Relaxed structures from a DFT study of interstitial F at the C core of the basal 90° Shockley partial in SiC (P63mc)

They can include metastable forms and reference structures, such as a clean host or a free molecule. Learned potentials proposed many of the starting structures, and made any amorphous part.

The defect in the dipole's cell (C448FSi448, charge +2, net moment 1 μB), relaxed in r2SCAN:
897
Lattice="19.5304 -20.1947 -1.4829 17.7455 20.1947 1.5496 0 0 12.3107" pbc="T T T"
C 19.092 -17.97 -0.013
Si 20.881 -17.339 -0.004
C 15.686 -15.425 -0.008
C 20.976 -15.449 0.008
Si 17.458 -14.801 0.002
Si 22.763 -14.815 0.018
C 17.499 -12.909 0.018
C 22.812 -12.916 0.032
Si 15.736 -12.278 0.016
Si 21.038 -12.282 0.028
Si 26.387 -12.305 0.048
C 10.429 -10.411 0.023
C 15.738 -10.398 0.03
C 21.053 -10.389 0.041
Si 13.967 -9.783 0.029
Si 19.274 -9.76 0.039
C 8.65 -7.939 0.014
C 13.947 -7.904 0.042
Si 10.429 -7.363 0.034
Si 15.705 -7.263 0.048
C 31.811 -5.318 0.031
Si 6.894 -4.917 0.049
Si 28.18 -4.575 0.036
C 6.957 -3.028 0.015
C 33.733 -2.812 0.005
C 28.17 -2.602 0.001
Si 5.279 -2.267 -0.038
Si 31.963 -2.15 -0.016
C 26.399 -10.394 0.052
Si 24.619 -9.743 0.05
C 19.255 -7.864 0.052
C 24.618 -7.829 0.062
C 29.972 -7.827 0.05
Si 21.027 -7.229 0.06
Si 26.401 -7.176 0.064
C 10.42 -5.501 0.053
C 15.652 -5.378 0.064
C 20.974 -5.339 0.077
C 26.386 -5.256 0.078
Si 12.155 -4.819 0.064
Si 17.402 -4.729 0.072
Si 22.744 -4.692 0.087
C 12.075 -2.929 0.086
C 17.282 -2.836 0.088
C 22.627 -2.798 0.115
Si 10.315 -2.386 0.125
Si 15.488 -2.221 0.086
Si 20.803 -2.186 0.103
Si 26.228 -2.074 0.128
C 15.229 -0.337 0.094
C 20.584 -0.302 0.121
Si 13.382 0.267 0.111
Si 18.781 0.323 0.102
Si 24.051 0.371 0.186
C 9.821 -0.559 0.32
C 25.844 -0.219 0.295
C 8.259 -0.577 1.089
C 29.619 -0.195 1.304
Si 31.406 0.386 1.431
Si 18.233 -17.331 1.525
C 18.324 -15.441 1.54
Si 14.83 -14.777 1.534
Si 20.102 -14.807 1.548
C 4.416 -2.879 1.503
C 30.998 -2.759 1.535
Si 7.887 -2.398 1.494
Si 2.685 -2.216 1.496
Si 34.66 -2.186 1.541
Si 29.207 -2.051 1.502
C 2.875 -0.318 1.47
C 34.87 -0.293 1.505
Si 4.656 0.311 1.472
Si 36.665 0.334 1.529
C 4.903 2.195 1.478
C 31.583 2.275 1.503
Si 6.734 2.816 1.495
Si 33.354 2.882 1.521
Si 28.164 3.022 1.525
C 6.804 4.698 1.51
C 28.177 4.871 1.541
Si 29.947 5.451 1.541
C 8.634 7.218 1.547
C 12.205 9.775 1.545
Si 10.429 10.438 1.54
Si 15.774 10.405 1.549
C 15.797 12.308 1.534
C 21.092 12.279 1.546
Si 17.578 12.928 1.536
Si 12.24 12.974 1.529
C 22.884 14.747 1.542
C 17.638 14.823 1.521
Si 19.421 15.448 1.525
Si 14.095 15.484 1.511
C 19.542 17.348 1.505
Si 17.793 17.994 1.495
C 23.648 -15.462 1.555
C 14.857 -12.894 1.552
C 20.15 -12.911 1.564
C 25.484 -12.935 1.582
Si 13.092 -12.274 1.551
Si 18.381 -12.282 1.561
Si 23.708 -12.285 1.575
C 13.089 -10.406 1.564
C 18.39 -10.395 1.574
C 23.725 -10.385 1.586
Si 11.317 -9.809 1.564
Si 16.617 -9.767 1.572
Si 21.942 -9.751 1.583
Si 27.292 -9.743 1.594
C 11.306 -7.943 1.571
C 16.594 -7.878 1.584
C 21.931 -7.85 1.597
C 27.297 -7.818 1.6
Si 7.769 -7.365 1.56
Si 13.064 -7.303 1.58
Si 18.359 -7.244 1.592
Si 23.71 -7.207 1.603
Si 29.079 -7.17 1.588
C 7.785 -5.504 1.558
C 13.027 -5.427 1.597
C 18.303 -5.357 1.607
C 23.67 -5.31 1.621
C 29.093 -5.236 1.577
Si 9.55 -4.919 1.596
Si 14.765 -4.756 1.605
Si 20.062 -4.714 1.617
Si 30.922 -4.66 1.567
Si 25.449 -4.644 1.627
C 9.558 -3.081 1.632
C 14.657 -2.862 1.622
C 19.942 -2.821 1.637
Si 12.877 -2.265 1.633
Si 18.137 -2.202 1.626
C 17.923 -0.317 1.632
Si 16.109 0.307 1.625
C 10.494 2.083 1.6
C 15.938 2.199 1.609
C 21.252 2.231 1.631
C 26.429 2.392 1.635
Si 12.304 2.767 1.602
Si 17.705 2.836 1.613
Si 22.989 2.878 1.637
C 12.233 4.666 1.579
C 17.614 4.725 1.595
C 22.922 4.764 1.606
Si 8.622 5.292 1.552
Si 14.021 5.329 1.583
Si 19.38 5.364 1.598
Si 24.664 5.433 1.594
C 13.99 7.236 1.568
C 19.339 7.258 1.58
C 24.643 7.306 1.578
C 29.953 7.321 1.559
Si 12.203 7.862 1.558
Si 17.558 7.877 1.573
Si 22.869 7.895 1.579
Si 28.18 7.921 1.563
C 17.549 9.77 1.557
C 22.856 9.772 1.567
Si 21.084 10.39 1.561
Si 26.399 10.38 1.569
Si 22.858 12.867 1.554
C 25.355 -2.745 1.663
Si 23.493 -2.155 1.659
C 12.555 -0.385 1.685
C 23.224 -0.277 1.71
Si 21.427 0.34 1.664
Si 10.683 0.187 1.775
Si 26.623 0.547 1.878
Si 7.464 0.231 2.783
Si 28.83 0.549 2.807
C 5.601 -0.352 2.933
C 7.013 -2.97 3.043
Si 5.327 -2.252 3.025
C 32.232 -0.263 2.985
Si 2.042 0.327 3.015
Si 34.026 0.349 3.037
C 7.67 2.12 2.986
C 2.224 2.216 3.017
C 29.006 2.396 3.043
Si 4.028 2.843 3.022
Si 30.763 2.943 3.049
C 16.89 17.362 3.039
C 19.093 -17.969 3.064
Si 20.884 -17.338 3.072
C 15.686 -15.425 3.07
C 20.977 -15.448 3.086
Si 17.457 -14.8 3.079
Si 22.766 -14.817 3.094
C 17.499 -12.908 3.096
C 22.812 -12.917 3.11
Si 15.736 -12.278 3.093
Si 21.038 -12.282 3.106
Si 26.388 -12.307 3.126
C 10.43 -10.414 3.099
C 15.739 -10.399 3.107
C 21.053 -10.389 3.119
C 26.4 -10.395 3.13
Si 13.968 -9.784 3.105
Si 19.274 -9.76 3.116
Si 24.62 -9.743 3.128
C 8.652 -7.948 3.098
C 13.949 -7.905 3.115
C 19.255 -7.864 3.129
C 24.618 -7.829 3.14
C 29.972 -7.826 3.128
Si 10.428 -7.362 3.112
Si 15.706 -7.264 3.124
Si 21.027 -7.23 3.137
Si 26.4 -7.175 3.142
C 10.42 -5.508 3.125
C 15.656 -5.38 3.138
C 31.811 -5.318 3.109
Si 6.933 -4.849 3.081
Si 12.155 -4.827 3.139
Si 17.406 -4.73 3.147
Si 28.18 -4.575 3.113
C 33.732 -2.812 3.084
C 28.17 -2.601 3.079
Si 31.962 -2.15 3.062
C 13.251 2.167 3.145
C 34.199 2.239 3.06
Si 9.55 2.7 3.111
Si 15.028 2.819 3.145
C 9.526 4.626 3.101
C 14.937 4.709 3.126
C 20.277 4.739 3.141
C 25.545 4.835 3.134
C 30.81 4.817 3.075
Si 11.323 5.299 3.112
Si 5.917 5.354 3.052
Si 16.713 5.353 3.13
Si 22.032 5.383 3.14
Si 27.3 5.467 3.091
C 11.31 7.218 3.099
C 16.671 7.251 3.114
C 21.996 7.271 3.121
C 27.295 7.33 3.1
Si 9.531 7.869 3.087
Si 14.885 7.872 3.105
Si 20.219 7.882 3.117
Si 25.521 7.913 3.114
C 9.536 9.788 3.079
C 14.881 9.771 3.09
C 20.206 9.768 3.103
C 25.513 9.78 3.11
Si 13.104 10.415 3.083
Si 18.435 10.401 3.094
Si 23.737 10.382 3.107
C 13.125 12.327 3.07
C 18.453 12.298 3.078
C 23.739 12.26 3.094
Si 14.916 12.943 3.07
Si 20.226 12.913 3.083
C 14.973 14.84 3.055
C 20.279 14.805 3.068
Si 22.049 15.414 3.08
Si 16.77 15.463 3.057
C 20.975 -5.339 3.153
C 26.386 -5.256 3.155
Si 22.744 -4.692 3.164
C 12.099 -2.941 3.166
C 17.292 -2.838 3.162
C 22.627 -2.798 3.192
Si 10.343 -2.405 3.194
Si 15.504 -2.223 3.159
Si 20.803 -2.187 3.179
Si 26.227 -2.074 3.206
C 15.275 -0.337 3.169
C 20.583 -0.303 3.194
Si 13.46 0.274 3.186
Si 18.781 0.323 3.172
C 18.608 2.215 3.156
C 23.867 2.262 3.183
Si 20.361 2.852 3.163
Si 25.569 2.972 3.171
Si 24.05 0.371 3.264
C 9.923 -0.567 3.427
C 25.843 -0.219 3.374
C 8.353 -0.546 4.137
C 29.617 -0.195 4.382
C 2.939 -0.315 4.537
Si 4.765 0.305 4.51
Si 31.405 0.386 4.509
C 4.932 2.192 4.545
Si 6.765 2.793 4.539
Si 18.233 -17.33 4.601
C 23.653 -15.468 4.629
C 18.323 -15.44 4.617
Si 14.83 -14.777 4.611
Si 20.102 -14.807 4.625
C 14.857 -12.895 4.629
C 20.15 -12.911 4.641
Si 13.093 -12.275 4.628
Si 18.381 -12.282 4.638
C 13.091 -10.408 4.641
Si 11.319 -9.812 4.639
Si 16.617 -9.768 4.649
C 11.31 -7.949 4.646
Si 7.768 -7.345 4.631
C 7.785 -5.476 4.626
Si 30.922 -4.66 4.644
C 4.451 -2.865 4.579
C 30.997 -2.759 4.613
Si 7.922 -2.366 4.556
Si 2.714 -2.212 4.569
Si 34.661 -2.186 4.619
Si 29.206 -2.051 4.58
C 34.871 -0.292 4.583
Si 36.667 0.335 4.605
C 31.582 2.275 4.581
Si 33.353 2.882 4.599
Si 28.164 3.021 4.603
C 6.816 4.688 4.58
C 28.177 4.871 4.619
Si 8.629 5.295 4.627
Si 29.947 5.45 4.619
C 8.636 7.221 4.625
C 13.993 7.24 4.646
C 29.954 7.321 4.637
Si 12.206 7.866 4.636
Si 28.181 7.92 4.64
C 12.206 9.777 4.624
C 17.55 9.771 4.636
C 22.857 9.77 4.647
Si 10.429 10.439 4.618
Si 15.775 10.406 4.627
Si 21.087 10.395 4.639
C 15.798 12.309 4.612
C 21.099 12.286 4.624
Si 17.58 12.929 4.614
Si 22.869 12.885 4.63
Si 12.24 12.974 4.607
C 17.64 14.824 4.6
C 22.909 14.768 4.616
Si 19.425 15.45 4.605
Si 14.094 15.484 4.59
C 19.549 17.349 4.589
Si 17.799 17.995 4.577
C 17.99 19.891 4.556
C 25.487 -12.944 4.659
Si 23.71 -12.289 4.652
C 18.391 -10.395 4.651
C 23.726 -10.388 4.663
Si 21.943 -9.752 4.661
Si 27.292 -9.744 4.672
C 16.595 -7.879 4.661
C 21.931 -7.85 4.674
C 27.297 -7.818 4.678
Si 13.067 -7.31 4.655
Si 18.359 -7.245 4.669
Si 23.709 -7.207 4.681
Si 29.079 -7.17 4.666
C 13.037 -5.437 4.668
C 18.305 -5.358 4.684
C 23.669 -5.31 4.699
C 29.093 -5.236 4.655
Si 9.557 -4.919 4.666
Si 14.774 -4.762 4.68
Si 20.064 -4.715 4.695
Si 25.448 -4.644 4.705
C 9.581 -3.086 4.707
C 14.684 -2.869 4.697
C 19.946 -2.822 4.714
C 25.354 -2.745 4.741
Si 12.914 -2.273 4.702
Si 18.145 -2.204 4.703
Si 23.492 -2.155 4.737
C 12.657 -0.386 4.743
C 17.941 -0.318 4.71
Si 16.14 0.307 4.701
Si 21.423 0.339 4.742
C 10.528 2.082 4.672
C 15.946 2.2 4.688
C 21.25 2.231 4.709
C 26.429 2.392 4.713
Si 12.324 2.777 4.677
Si 17.709 2.838 4.691
Si 22.988 2.878 4.714
C 12.243 4.674 4.656
C 17.618 4.727 4.673
C 22.921 4.764 4.683
Si 14.028 5.335 4.66
Si 19.382 5.366 4.676
Si 24.664 5.433 4.672
C 19.34 7.259 4.659
C 24.643 7.305 4.656
Si 17.559 7.879 4.651
Si 22.869 7.894 4.658
Si 26.4 10.378 4.651
C 23.221 -0.277 4.788
Si 10.831 0.183 4.816
Si 26.623 0.547 4.956
Si 7.564 0.254 5.775
Si 28.829 0.549 5.885
C 5.68 -0.345 6.028
C 19.095 -17.969 6.138
Si 20.886 -17.339 6.143
C 15.686 -15.425 6.148
Si 5.357 -2.237 6.107
Si 31.962 -2.15 6.14
C 32.231 -0.263 6.062
Si 2.064 0.326 6.073
Si 34.025 0.35 6.113
C 7.69 2.131 6.066
C 2.233 2.216 6.088
C 34.198 2.239 6.137
C 29.005 2.396 6.121
Si 4.04 2.836 6.085
Si 30.763 2.944 6.127
Si 5.925 5.341 6.123
C 13.125 12.327 6.148
Si 14.916 12.943 6.148
C 14.973 14.84 6.132
C 20.292 14.812 6.145
Si 22.07 15.428 6.149
Si 16.771 15.464 6.134
C 16.89 17.362 6.116
C 20.978 -15.449 6.161
Si 17.457 -14.8 6.157
Si 22.767 -14.819 6.167
C 17.499 -12.908 6.174
C 22.813 -12.919 6.186
Si 15.737 -12.278 6.171
Si 21.039 -12.283 6.183
Si 26.389 -12.309 6.201
C 10.431 -10.414 6.177
C 15.74 -10.399 6.185
C 21.053 -10.39 6.196
C 26.4 -10.396 6.207
Si 13.968 -9.786 6.183
Si 19.274 -9.76 6.194
Si 24.62 -9.744 6.205
C 8.654 -7.949 6.168
C 13.95 -7.907 6.194
C 19.254 -7.864 6.207
C 24.617 -7.83 6.217
C 29.972 -7.826 6.206
Si 10.432 -7.369 6.183
Si 15.707 -7.266 6.202
Si 21.027 -7.23 6.215
Si 26.4 -7.175 6.22
C 10.432 -5.519 6.195
C 15.66 -5.383 6.217
C 20.974 -5.339 6.232
C 26.385 -5.256 6.233
C 31.811 -5.318 6.187
Si 6.951 -4.821 6.154
Si 12.173 -4.843 6.211
Si 17.409 -4.732 6.226
Si 22.743 -4.692 6.243
Si 28.18 -4.575 6.191
C 12.145 -2.968 6.236
C 7.06 -2.908 6.161
C 17.302 -2.84 6.242
C 33.732 -2.812 6.16
C 28.169 -2.601 6.157
Si 10.402 -2.441 6.238
Si 15.519 -2.226 6.237
C 15.314 -0.339 6.245
C 13.264 2.168 6.224
C 18.608 2.214 6.237
Si 9.574 2.699 6.178
Si 15.037 2.822 6.224
Si 20.36 2.852 6.242
Si 25.569 2.972 6.249
C 9.535 4.626 6.175
C 14.942 4.712 6.205
C 20.277 4.739 6.22
C 25.545 4.835 6.212
C 30.81 4.817 6.153
Si 11.328 5.303 6.187
Si 16.716 5.355 6.208
Si 22.032 5.382 6.219
Si 27.3 5.467 6.168
C 11.312 7.221 6.176
C 16.673 7.253 6.192
C 21.996 7.27 6.2
C 27.295 7.329 6.177
Si 9.532 7.869 6.164
Si 14.887 7.874 6.183
Si 20.22 7.884 6.195
Si 25.52 7.912 6.191
C 9.537 9.788 6.157
C 14.882 9.772 6.168
C 20.208 9.771 6.18
C 25.511 9.776 6.188
Si 13.104 10.416 6.161
Si 18.437 10.403 6.172
Si 23.739 10.387 6.183
C 18.458 12.301 6.156
C 23.742 12.267 6.171
Si 20.232 12.919 6.159
C 22.627 -2.799 6.271
Si 20.803 -2.187 6.259
Si 26.227 -2.074 6.284
C 20.583 -0.304 6.276
Si 13.521 0.277 6.252
Si 18.781 0.322 6.256
Si 24.048 0.371 6.342
C 23.866 2.262 6.26
C 10.162 -0.582 6.382
C 25.842 -0.219 6.451
C 8.772 -0.453 6.923
C 29.618 -0.195 7.46
C 4.443 -2.863 7.649
Si 2.706 -2.212 7.638
C 2.936 -0.316 7.605
Si 4.752 0.306 7.569
Si 31.405 0.386 7.586
C 4.929 2.186 7.623
Si 6.758 2.777 7.611
Si 17.804 17.996 7.649
C 18.004 19.892 7.624
Si 18.234 -17.331 7.677
C 23.65 -15.468 7.705
C 18.324 -15.441 7.694
Si 14.83 -14.777 7.689
Si 20.103 -14.808 7.701
C 14.857 -12.895 7.707
C 20.15 -12.912 7.718
C 25.486 -12.942 7.734
Si 13.092 -12.275 7.706
Si 18.382 -12.282 7.716
Si 23.709 -12.288 7.728
C 13.091 -10.407 7.72
C 18.391 -10.395 7.729
C 23.726 -10.388 7.741
Si 11.318 -9.812 7.718
Si 16.617 -9.768 7.728
Si 21.943 -9.752 7.739
Si 27.292 -9.745 7.749
C 11.309 -7.947 7.726
C 16.594 -7.878 7.741
Si 7.77 -7.361 7.698
Si 13.069 -7.312 7.735
Si 18.359 -7.245 7.748
Si 29.079 -7.17 7.744
C 7.792 -5.496 7.69
C 29.092 -5.236 7.732
Si 9.567 -4.939 7.728
Si 30.922 -4.66 7.722
C 30.997 -2.759 7.691
Si 7.966 -2.384 7.742
Si 34.662 -2.186 7.693
Si 29.206 -2.051 7.657
C 34.874 -0.292 7.656
Si 36.67 0.335 7.674
C 10.54 2.077 7.744
C 31.582 2.275 7.659
Si 33.353 2.882 7.676
Si 28.164 3.022 7.681
C 6.819 4.673 7.662
C 12.245 4.677 7.734
C 28.177 4.871 7.697
Si 8.629 5.29 7.699
Si 14.03 5.336 7.739
Si 24.664 5.433 7.75
Si 29.947 5.45 7.697
C 8.635 7.216 7.701
C 13.993 7.24 7.723
C 19.34 7.259 7.736
C 24.643 7.306 7.734
C 29.954 7.321 7.715
Si 12.206 7.865 7.714
Si 17.559 7.879 7.729
Si 22.869 7.895 7.735
Si 28.181 7.92 7.717
C 12.206 9.776 7.702
C 17.55 9.771 7.713
C 22.857 9.771 7.723
Si 10.429 10.439 7.696
Si 15.775 10.406 7.706
Si 21.089 10.398 7.716
Si 26.401 10.377 7.723
C 15.799 12.309 7.69
C 21.104 12.292 7.701
Si 17.581 12.93 7.691
Si 22.875 12.894 7.704
Si 12.24 12.974 7.685
C 17.642 14.825 7.676
C 22.923 14.785 7.693
Si 14.094 15.484 7.667
Si 19.428 15.452 7.676
C 19.555 17.351 7.657
C 21.931 -7.85 7.752
C 27.297 -7.819 7.755
Si 23.709 -7.208 7.759
C 13.042 -5.441 7.75
C 18.304 -5.358 7.765
C 23.669 -5.31 7.776
Si 14.779 -4.765 7.759
Si 20.063 -4.715 7.774
Si 25.448 -4.644 7.782
C 9.609 -3.116 7.756
C 14.694 -2.874 7.778
C 19.945 -2.822 7.795
C 25.354 -2.745 7.819
Si 12.931 -2.283 7.776
Si 18.142 -2.204 7.787
Si 23.492 -2.155 7.815
C 12.736 -0.391 7.806
C 17.935 -0.319 7.799
Si 10.969 0.195 7.825
Si 16.13 0.306 7.796
Si 21.423 0.339 7.822
C 15.943 2.199 7.772
C 21.25 2.231 7.787
C 26.429 2.392 7.79
Si 12.33 2.785 7.754
Si 17.708 2.837 7.773
Si 22.988 2.878 7.793
C 17.616 4.726 7.752
C 22.921 4.764 7.762
Si 19.382 5.365 7.754
C 23.222 -0.277 7.866
Si 26.623 0.546 8.033
C 8.612 -0.604 8.384
Si 28.83 0.549 8.963
C 32.233 -0.263 9.139
Si 2.047 0.326 9.143
C 19.094 -17.971 9.216
Si 20.883 -17.34 9.222
C 20.978 -15.45 9.239
C 15.687 -15.425 9.226
Si 17.458 -14.801 9.234
Si 22.765 -14.818 9.246
Si 15.737 -12.278 9.249
C 8.651 -7.938 9.25
Si 6.901 -4.911 9.19
C 6.98 -3.02 9.202
C 33.733 -2.812 9.237
C 28.17 -2.602 9.235
Si 5.304 -2.265 9.192
Si 31.962 -2.15 9.217
C 9.985 -0.597 9.205
C 5.556 -0.355 9.15
Si 7.279 0.329 9.162
Si 34.027 0.349 9.188
C 7.637 2.133 9.203
C 2.227 2.214 9.163
C 34.2 2.239 9.214
C 29.006 2.396 9.199
Si 4.029 2.839 9.162
Si 30.763 2.943 9.205
C 9.521 4.614 9.248
C 30.81 4.817 9.231
Si 5.92 5.345 9.198
Si 27.3 5.467 9.246
Si 9.53 7.866 9.241
C 9.536 9.786 9.235
C 14.881 9.77 9.246
Si 13.104 10.415 9.239
Si 18.436 10.402 9.249
C 13.125 12.327 9.226
C 18.457 12.3 9.233
C 23.741 12.264 9.247
Si 14.916 12.943 9.225
Si 20.23 12.917 9.235
C 14.973 14.84 9.209
C 20.287 14.811 9.22
Si 22.06 15.425 9.216
Si 16.771 15.464 9.209
C 16.892 17.362 9.189
C 17.499 -12.909 9.251
C 22.813 -12.918 9.264
Si 21.038 -12.283 9.261
Si 26.387 -12.309 9.279
C 10.429 -10.411 9.256
C 15.739 -10.399 9.263
C 21.053 -10.39 9.274
C 26.399 -10.396 9.285
Si 13.968 -9.785 9.262
Si 19.274 -9.76 9.272
Si 24.619 -9.744 9.283
C 13.948 -7.905 9.276
C 19.255 -7.864 9.286
C 24.618 -7.83 9.295
C 29.972 -7.827 9.283
Si 10.433 -7.368 9.265
Si 15.706 -7.265 9.283
Si 21.027 -7.23 9.293
Si 26.4 -7.176 9.297
C 10.431 -5.511 9.275
C 15.656 -5.381 9.3
C 20.974 -5.339 9.31
C 26.385 -5.256 9.311
C 31.811 -5.318 9.264
Si 12.174 -4.836 9.286
Si 17.406 -4.731 9.307
Si 22.743 -4.692 9.321
Si 28.18 -4.575 9.269
C 12.122 -2.958 9.309
C 17.293 -2.838 9.326
C 22.627 -2.799 9.349
Si 10.38 -2.427 9.275
Si 15.505 -2.225 9.326
Si 20.802 -2.187 9.338
C 15.278 -0.34 9.35
Si 18.78 0.322 9.339
C 13.247 2.162 9.31
C 18.608 2.215 9.317
C 23.867 2.262 9.338
Si 9.555 2.687 9.252
Si 15.028 2.817 9.307
Si 20.361 2.852 9.321
Si 25.569 2.972 9.327
C 14.936 4.707 9.284
C 20.277 4.739 9.298
C 25.545 4.836 9.29
Si 11.321 5.295 9.264
Si 16.712 5.352 9.287
Si 22.032 5.383 9.296
C 11.308 7.215 9.253
C 16.671 7.251 9.269
C 21.996 7.271 9.277
C 27.295 7.33 9.255
Si 14.885 7.871 9.262
Si 20.219 7.883 9.272
Si 25.521 7.914 9.269
C 20.207 9.769 9.256
C 25.513 9.78 9.266
Si 23.738 10.384 9.258
Si 26.227 -2.074 9.361
C 20.582 -0.303 9.356
Si 13.464 0.272 9.364
Si 24.05 0.371 9.419
C 25.843 -0.219 9.529
C 29.619 -0.195 10.537
C 4.419 -2.877 10.731
Si 2.682 -2.218 10.721
Si 29.207 -2.051 10.735
C 2.879 -0.319 10.692
C 34.872 -0.293 10.734
Si 4.653 0.314 10.687
Si 31.407 0.386 10.663
C 4.899 2.192 10.709
C 31.583 2.275 10.736
Si 6.717 2.822 10.725
C 6.803 4.698 10.746
Si 14.094 15.484 10.744
C 19.549 17.35 10.731
Si 17.798 17.995 10.723
C 17.995 19.891 10.696
Si 18.235 -17.332 10.756
C 23.645 -15.462 10.786
C 18.325 -15.442 10.772
Si 14.83 -14.777 10.767
Si 20.103 -14.809 10.78
C 14.857 -12.895 10.785
C 20.15 -12.912 10.796
C 25.483 -12.934 10.815
Si 13.092 -12.274 10.784
Si 18.382 -12.282 10.793
Si 23.707 -12.285 10.808
C 13.09 -10.406 10.798
C 18.391 -10.395 10.807
C 23.725 -10.385 10.818
Si 11.318 -9.81 10.797
Si 16.617 -9.768 10.806
Si 21.942 -9.751 10.816
Si 27.291 -9.744 10.826
C 11.307 -7.944 10.806
C 16.594 -7.878 10.82
C 21.931 -7.85 10.83
C 27.297 -7.819 10.833
Si 7.772 -7.35 10.784
Si 13.065 -7.306 10.816
Si 18.359 -7.244 10.826
Si 23.71 -7.207 10.836
Si 29.079 -7.17 10.821
C 7.785 -5.438 10.781
C 13.028 -5.429 10.834
C 18.303 -5.357 10.843
C 29.093 -5.236 10.81
Si 9.6 -4.937 10.816
Si 14.766 -4.757 10.839
Si 30.922 -4.66 10.8
Si 7.822 -2.954 10.774
C 9.582 -3.043 10.838
C 30.998 -2.759 10.768
Si 34.661 -2.186 10.771
F 7.766 -0.285 10.755
Si 36.667 0.334 10.753
C 10.466 2.066 10.82
Si 12.295 2.756 10.833
Si 33.354 2.882 10.754
Si 28.164 3.022 10.759
C 12.226 4.658 10.811
C 17.615 4.725 10.83
C 22.922 4.764 10.839
C 28.177 4.871 10.775
Si 8.623 5.288 10.78
Si 14.018 5.325 10.817
Si 19.381 5.365 10.831
Si 24.664 5.433 10.827
Si 29.947 5.451 10.774
C 8.634 7.214 10.779
C 13.988 7.233 10.801
C 19.339 7.258 10.813
C 24.643 7.306 10.811
C 29.954 7.322 10.792
Si 12.202 7.861 10.792
Si 17.558 7.877 10.806
Si 22.869 7.895 10.813
Si 28.18 7.921 10.795
C 12.205 9.774 10.779
C 17.549 9.77 10.79
C 22.857 9.773 10.801
Si 10.429 10.438 10.773
Si 15.774 10.405 10.783
Si 21.084 10.392 10.794
Si 26.399 10.381 10.804
C 15.798 12.308 10.767
C 21.094 12.281 10.779
Si 17.579 12.929 10.768
Si 22.86 12.871 10.78
Si 12.24 12.974 10.762
C 17.64 14.824 10.753
C 22.889 14.752 10.767
Si 19.424 15.45 10.753
C 23.669 -5.31 10.854
Si 20.062 -4.714 10.852
Si 25.449 -4.644 10.86
C 14.656 -2.862 10.858
C 19.943 -2.821 10.873
C 25.355 -2.745 10.897
Si 12.872 -2.272 10.86
Si 18.139 -2.202 10.866
Si 23.493 -2.155 10.893
C 12.499 -0.396 10.883
C 17.928 -0.317 10.878
C 23.223 -0.277 10.944
Si 10.581 0.162 10.888
Si 16.118 0.307 10.879
Si 21.425 0.34 10.899
C 15.94 2.199 10.85
C 21.251 2.231 10.865
C 26.429 2.393 10.868
Si 17.706 2.837 10.85
Si 22.989 2.878 10.87
Si 26.624 0.547 11.111
Si 28.83 0.549 12.04
C 5.478 -0.355 12.226
C 32.233 -0.263 12.217
Si 2.026 0.326 12.239
C 7.613 2.124 12.25
C 2.219 2.214 12.247
Si 7.191 0.316 12.302
Si 34.027 0.349 12.268
C 34.2 2.238 12.292
C 29.006 2.396 12.276
Si 9.53 2.682 12.349
Si 4.018 2.845 12.255
Si 30.764 2.943 12.282
C 9.513 4.611 12.332
C 30.81 4.817 12.308
Si 11.316 5.29 12.345
Si 5.913 5.358 12.285
Si 27.3 5.468 12.324
C 11.306 7.212 12.331
C 16.669 7.249 12.347
C 27.295 7.331 12.333
Si 9.529 7.866 12.319
Si 14.883 7.87 12.338
Si 20.218 7.881 12.35
Si 25.52 7.913 12.347
C 9.536 9.786 12.312
C 14.88 9.769 12.323
C 20.205 9.766 12.334
C 25.512 9.78 12.343
Si 13.103 10.414 12.316
Si 18.434 10.4 12.327
Si 23.74 10.386 12.338
C 13.125 12.326 12.303
C 18.453 12.298 12.311
C 23.743 12.272 12.326
Si 14.916 12.942 12.302
Si 20.225 12.911 12.314
C 14.973 14.839 12.287
C 20.28 14.806 12.299
Si 22.051 15.409 12.304
Si 16.77 15.463 12.288
C 16.89 17.362 12.267
C 13.229 2.159 12.379
C 18.609 2.215 12.392
C 23.868 2.263 12.416
Si 15.017 2.812 12.379
Si 20.361 2.852 12.398
Si 25.57 2.972 12.404
C 14.93 4.703 12.36
C 20.277 4.739 12.375
C 25.545 4.836 12.367
Si 16.709 5.35 12.363
Si 22.032 5.383 12.374
C 21.996 7.271 12.354
C 17.982 19.89 13.781
